Relaxed surfaces of SnMg6Rh3 (P4/mmm)

Miller indices refer to the conventional cell with roughly a = 3.2 Å, c = 17.2 Å. A slab's termination, or an adsorbate's site, needn't be the most stable one. Unless it was free, the lattice is the bulk crystal's, which may come from another functional.

A (001) slab (6 Mg, 3 Rh and 1 Sn atoms), relaxed in PBEsol with the first 4 atoms held:
10
Lattice="3.1972 0 0 0 3.1972 0 0 0 29.2708" pbc="T T F"
Mg 1.599 1.599 12.075
Rh 0 0 13.481
Mg 1.599 1.599 14.924
Sn 0 0 17.088
Mg 0 0 7.165
Rh 1.599 1.599 8.59
Mg 0 0 10.007
Mg 1.599 1.599 19.24
Rh 0 0 20.697
Mg 1.599 1.599 22.08

A (001) slab (6 Mg, 3 Rh and 1 Sn atoms), relaxed in PBEsol with the first 4 atoms held:
10
Lattice="3.1972 0 0 0 3.1972 0 0 0 29.1693" pbc="T T F"
Mg 0 0 12.081
Rh 1.599 1.599 13.503
Mg 0 0 14.924
Mg 1.599 1.599 16.986
Mg 1.599 1.599 7.142
Rh 0 0 8.556
Mg 1.599 1.599 9.99
Rh 0 0 18.416
Mg 1.599 1.599 19.824
Sn 0 0 21.927
